Relaxed surfaces of FeCoSi (Pnma)

Miller indices refer to the conventional cell with roughly a = 4.9 Å, b = 3.8 Å, c = 7.2 Å. A slab's termination, or an adsorbate's site, needn't be the most stable one. Unless it was free, the lattice is the bulk crystal's, which may come from another functional.

A (100) slab (12 Co, 12 Fe and 12 Si atoms, net moment 42.9 μB), relaxed in r2SCAN:
36
Lattice="3.8202 0 0 0 7.1346 0 0 0 28.4209" pbc="T T F"
Fe 0.955 5.294 7.154
Si 0.955 2.912 7.739
Si 2.865 6.583 7.827
Co 0.955 0.622 8.208
Co 2.865 4.175 8.356
Fe 2.865 1.784 9.043
Fe 0.955 5.55 9.484
Co 0.955 3.131 10.1
Si 0.955 0.755 10.463
Si 2.865 4.284 10.682
Co 2.865 6.634 11.003
Fe 2.865 1.904 11.574
Fe 0.955 5.326 11.938
Si 0.955 2.919 12.695
Co 0.955 0.513 12.761
Co 2.865 4.076 13.299
Si 2.865 6.466 13.271
Fe 2.865 1.769 14.039
Fe 0.955 5.366 14.382
Si 0.955 0.668 15.149
Co 0.955 3.058 15.122
Si 2.865 4.216 15.726
Co 2.865 6.622 15.66
Fe 2.865 1.809 16.483
Fe 0.955 5.23 16.847
Co 0.955 0.5 17.418
Si 0.955 2.85 17.739
Si 2.865 6.379 17.958
Co 2.865 4.004 18.32
Fe 2.865 1.584 18.937
Fe 0.955 5.351 19.378
Co 0.955 2.959 20.065
Co 2.865 6.513 20.213
Si 0.955 0.552 20.594
Si 2.865 4.222 20.682
Fe 2.865 1.841 21.267

A (101) slab (12 Co, 12 Fe and 12 Si atoms, net moment 43.9 μB), relaxed in r2SCAN:
36
Lattice="3.8202 0 0 0 8.632 0 0 0 25.3377" pbc="T T F"
Si 0.955 6.98 7.198
Fe 2.865 0.056 7.417
Si 0.955 1.576 7.696
Co 2.865 2.851 7.651
Fe 0.955 4.53 7.692
Co 2.865 6.393 8.28
Co 0.955 8.257 9.193
Si 2.865 4.325 9.411
Fe 2.865 1.328 9.5
Co 0.955 3.053 9.631
Fe 0.955 5.855 9.79
Si 2.865 7.54 10.272
Si 0.955 1.135 11.091
Fe 2.865 2.799 11.489
Co 2.865 5.588 11.632
Si 0.955 4.301 11.804
Fe 0.955 7.292 11.798
Co 2.865 0.438 12.191
Co 0.955 2.297 13.146
Fe 2.865 4.075 13.54
Si 2.865 7.066 13.534
Co 0.955 5.779 13.706
Fe 0.955 8.568 13.849
Si 2.865 1.6 14.246
Si 0.955 3.827 15.066
Fe 2.865 5.513 15.547
Co 2.865 8.314 15.707
Fe 0.955 1.408 15.837
Si 0.955 7.042 15.927
Co 2.865 3.11 16.145
Co 0.955 4.974 17.057
Si 2.865 1.159 17.642
Fe 2.865 6.837 17.645
Co 0.955 8.516 17.687
Fe 0.955 2.679 17.921
Si 2.865 4.387 18.14

A (210) slab (24 Co, 24 Fe and 24 Si atoms, net moment 87.7 μB), relaxed in r2SCAN:
72
Lattice="7.1346 0 0 0 9.0546 0 0 0 25.1654" pbc="T T F"
Fe 1.708 0.084 7.138
Si 0.692 2.351 7.086
Fe 1.859 4.611 7.138
Si 2.875 6.878 7.086
Co 3.035 2.225 7.342
Co 0.532 6.752 7.342
Si 4.274 4.138 7.646
Si 6.428 8.666 7.646
Fe 5.427 1.884 7.742
Fe 5.275 6.411 7.742
Co 6.611 4.183 7.819
Co 4.091 8.71 7.819
Fe 1.738 3.325 9.137
Fe 1.829 7.852 9.137
Co 0.497 0.982 9.225
Co 3.07 5.509 9.225
Si 2.913 1.002 9.26
Si 0.654 5.529 9.26
Co 4.086 2.937 9.746
Co 6.616 7.464 9.746
Fe 5.334 0.612 9.842
Si 6.472 2.895 9.817
Fe 5.368 5.139 9.842
Si 4.23 7.422 9.817
Fe 1.82 2.022 11.209
Si 2.899 4.24 11.234
Fe 1.748 6.549 11.209
Si 0.668 8.767 11.234
Co 0.491 4.209 11.32
Co 3.076 8.736 11.32
Si 4.225 1.611 11.843
Co 6.625 1.615 11.809
Co 4.077 6.142 11.809
Si 6.477 6.138 11.843
Fe 5.308 3.82 11.939
Fe 5.394 8.347 11.939
Fe 1.741 0.707 13.227
Fe 1.827 5.235 13.227
Si 0.658 2.917 13.322
Si 2.909 7.444 13.322
Co 3.058 2.912 13.357
Co 0.509 7.439 13.357
Co 4.058 0.319 13.845
Co 6.644 4.846 13.845
Si 6.466 0.288 13.931
Si 4.236 4.815 13.931
Fe 5.387 2.505 13.956
Fe 5.315 7.033 13.956
Si 2.905 1.632 15.348
Fe 1.767 3.915 15.323
Si 0.663 6.16 15.348
Fe 1.8 8.443 15.323
Co 0.519 1.591 15.419
Co 3.048 6.118 15.419
Co 4.065 3.545 15.94
Si 6.48 3.525 15.905
Si 4.221 8.053 15.905
Co 6.637 8.072 15.94
Fe 5.306 1.202 16.029
Fe 5.396 5.729 16.029
Co 3.043 0.344 17.346
Co 0.524 4.872 17.346
Fe 1.86 2.643 17.423
Fe 1.707 7.171 17.423
Si 0.706 0.389 17.52
Si 2.861 4.916 17.52
Co 6.602 2.302 17.823
Co 4.099 6.83 17.823
Fe 5.275 4.444 18.027
Fe 5.427 8.971 18.027
Si 4.259 2.176 18.079
Si 6.443 6.704 18.079

A (013) slab (24 Co, 24 Fe and 24 Si atoms, net moment 86.4 μB), relaxed in r2SCAN:
72
Lattice="4.859 0 0 0 13.4999 0 0 0 24.4025" pbc="T T F"
Si 1.051 2.016 7.002
Si 1.379 8.766 7.002
Co 1.252 4.291 7.113
Si 3.644 4.665 7.117
Co 1.177 11.041 7.113
Si 3.645 11.415 7.117
Co 3.433 2.349 7.229
Co 3.856 9.099 7.229
Fe 0.038 6.724 7.27
Fe 2.479 6.725 7.324
Fe 2.392 13.474 7.27
Fe 4.809 13.475 7.324
Fe 0.11 3.398 9.072
Si 1.407 5.616 9.085
Fe 2.32 10.147 9.072
Si 1.022 12.366 9.085
Co 1.532 1.141 9.186
Si 3.904 1.171 9.17
Fe 2.545 3.421 9.18
Co 0.897 7.891 9.186
Si 3.384 7.921 9.17
Fe 4.744 10.171 9.18
Co 3.866 5.669 9.323
Co 3.422 12.419 9.323
Co 0.88 4.587 11.077
Co 1.55 11.337 11.077
Fe 0.155 0.132 11.182
Fe 2.59 0.168 11.237
Si 1.447 2.37 11.173
Co 3.935 2.441 11.225
Fe 2.274 6.882 11.182
Fe 4.698 6.917 11.237
Si 0.983 9.12 11.173
Co 3.354 9.191 11.225
Si 3.364 4.674 11.289
Si 3.925 11.424 11.289
Si 0.934 5.847 13.114
Si 1.495 12.597 13.114
Co 0.924 1.329 13.178
Si 3.412 1.4 13.23
Fe 2.269 3.603 13.165
Fe 4.704 3.638 13.22
Co 1.505 8.079 13.178
Si 3.876 8.15 13.23
Fe 0.161 10.353 13.165
Fe 2.585 10.388 13.22
Co 3.309 5.934 13.325
Co 3.979 12.684 13.325
Co 1.437 4.851 15.08
Co 0.993 11.601 15.08
Fe 2.314 0.349 15.222
Si 0.955 2.599 15.232
Co 3.327 2.629 15.216
Fe 0.115 7.099 15.222
Si 1.475 9.349 15.232
Co 3.962 9.379 15.216
Fe 4.749 0.373 15.331
Si 3.837 4.905 15.318
Fe 2.539 7.123 15.331
Si 3.452 11.655 15.318
Fe 0.05 3.796 17.078
Fe 2.467 3.797 17.132
Fe 2.38 10.546 17.078
Fe 4.821 10.547 17.132
Co 1.426 1.422 17.173
Co 1.003 8.172 17.173
Si 1.214 5.856 17.285
Co 3.682 6.229 17.289
Si 1.215 12.606 17.285
Co 3.607 12.979 17.289
Si 3.808 1.755 17.4
Si 3.48 8.505 17.4

A (001) slab (8 Co, 8 Fe and 8 Si atoms, net moment 28 μB), relaxed in r2SCAN:
24
Lattice="3.8202 0 0 0 4.859 0 0 0 27.4177" pbc="T T F"
Co 2.865 1.258 7.284
Si 2.865 3.673 7.276
Fe 0.955 0.055 8.295
Fe 0.955 2.479 8.31
Si 2.865 1.419 9.538
Co 2.865 3.871 9.669
Co 0.955 0.783 10.648
Si 0.955 3.255 10.756
Fe 2.865 2.241 11.9
Fe 2.865 4.656 11.976
Si 0.955 1 13.029
Co 0.955 3.373 13.195
Co 2.865 1.486 14.222
Si 2.865 3.859 14.388
Fe 0.955 0.203 15.442
Fe 0.955 2.618 15.518
Si 2.865 1.604 16.662
Co 2.865 4.076 16.77
Co 0.955 0.987 17.749
Si 0.955 3.44 17.88
Fe 2.865 2.38 19.108
Fe 2.865 4.804 19.122
Si 0.955 1.186 20.142
Co 0.955 3.601 20.134

A (201) slab (20 Co, 20 Fe and 20 Si atoms, net moment 73 μB), relaxed in r2SCAN:
60
Lattice="3.8202 0 0 0 15.0737 0 0 0 25.6676" pbc="T T F"
Si 0.955 2.244 7.08
Co 2.865 3.502 7.348
Fe 0.955 5.055 7.769
Si 0.955 7.533 7.823
Fe 0.955 12.622 7.775
Si 2.865 14.028 8.038
Co 0.955 0.175 8.166
Fe 2.865 9.114 8.419
Fe 2.865 1.471 8.634
Co 2.865 6.691 8.741
Si 0.955 10.499 9.039
Co 2.865 11.853 9.165
Co 0.955 3.12 9.299
Si 2.865 4.417 9.429
Fe 0.955 13.561 9.942
Co 0.955 8.308 10.048
Fe 0.955 5.819 10.11
Si 0.955 0.956 10.31
Fe 2.865 9.915 10.76
Si 2.865 7.343 10.944
Fe 2.865 2.409 10.992
Co 0.955 11.451 11.165
Co 2.865 15.017 11.233
Si 2.865 12.708 11.329
Si 0.955 3.765 11.684
Co 2.865 5.094 11.81
Si 0.955 9.357 12.249
Fe 0.955 6.747 12.371
Fe 0.955 13.984 12.539
Co 0.955 1.461 12.564
Co 2.865 8.425 13.104
Fe 2.865 10.976 13.128
Fe 2.865 3.139 13.297
Si 2.865 0.53 13.418
Co 0.955 4.792 13.858
Si 2.865 6.121 13.983
Si 0.955 12.252 14.339
Co 0.955 9.943 14.434
Co 2.865 13.509 14.503
Si 0.955 2.544 14.724
Fe 0.955 7.478 14.676
Fe 0.955 15.045 14.908
Si 2.865 8.93 15.358
Co 2.865 1.578 15.619
Fe 2.865 4.067 15.558
Fe 2.865 11.399 15.726
Si 0.955 5.469 16.239
Co 2.865 6.766 16.368
Co 0.955 13.107 16.502
Si 2.865 14.461 16.629
Co 0.955 3.196 16.926
Fe 0.955 8.416 17.034
Fe 0.955 0.772 17.248
Co 2.865 9.711 17.501
Si 0.955 10.932 17.63
Si 2.865 2.353 17.845
Fe 2.865 4.832 17.898
Fe 2.865 12.338 17.893
Co 0.955 6.384 18.32
Si 2.865 7.642 18.588

A (012) slab (16 Co, 16 Fe and 16 Si atoms, net moment 57.8 μB), relaxed in r2SCAN:
48
Lattice="4.859 0 0 0 10.4536 0 0 0 24.2459" pbc="T T F"
Si 1.312 8.487 7.174
Co 3.749 8.543 7.172
Fe 0.15 6.402 7.846
Fe 2.577 6.416 7.848
Si 3.761 4.304 7.916
Co 1.35 3.963 7.99
Si 1.108 1.704 8.289
Co 3.495 1.974 8.443
Fe 0.058 10.085 8.714
Fe 2.505 10.102 8.692
Si 3.904 7.931 9.385
Co 1.473 7.944 9.484
Si 1.303 5.598 9.754
Co 3.733 5.625 9.928
Fe 0.111 3.378 10.067
Fe 2.554 3.411 10.132
Co 1.594 1.095 10.484
Si 3.974 1.14 10.548
Co 3.29 9.415 11.028
Si 0.898 9.429 11.073
Fe 2.385 7.133 11.541
Fe 4.818 7.156 11.548
Co 0.896 4.862 11.894
Si 3.416 4.971 12.056
Si 1.443 2.691 12.189
Co 3.963 2.799 12.352
Fe 0.041 0.505 12.698
Fe 2.474 0.528 12.705
Co 1.569 8.701 13.218
Si 3.961 8.686 13.173
Si 0.885 6.522 13.698
Co 3.265 6.567 13.761
Fe 2.305 4.25 14.113
Fe 4.748 4.284 14.179
Co 1.126 2.037 14.318
Si 3.556 2.063 14.492
Co 3.386 10.171 14.762
Si 0.954 10.184 14.86
Fe 4.801 8.03 15.532
Fe 2.354 8.013 15.554
Co 1.364 5.688 15.802
Si 3.751 5.957 15.957
Si 1.098 3.358 16.33
Co 3.509 3.698 16.256
Fe 2.282 1.245 16.398
Fe 4.709 1.259 16.4
Co 1.11 9.572 17.074
Si 3.547 9.628 17.072
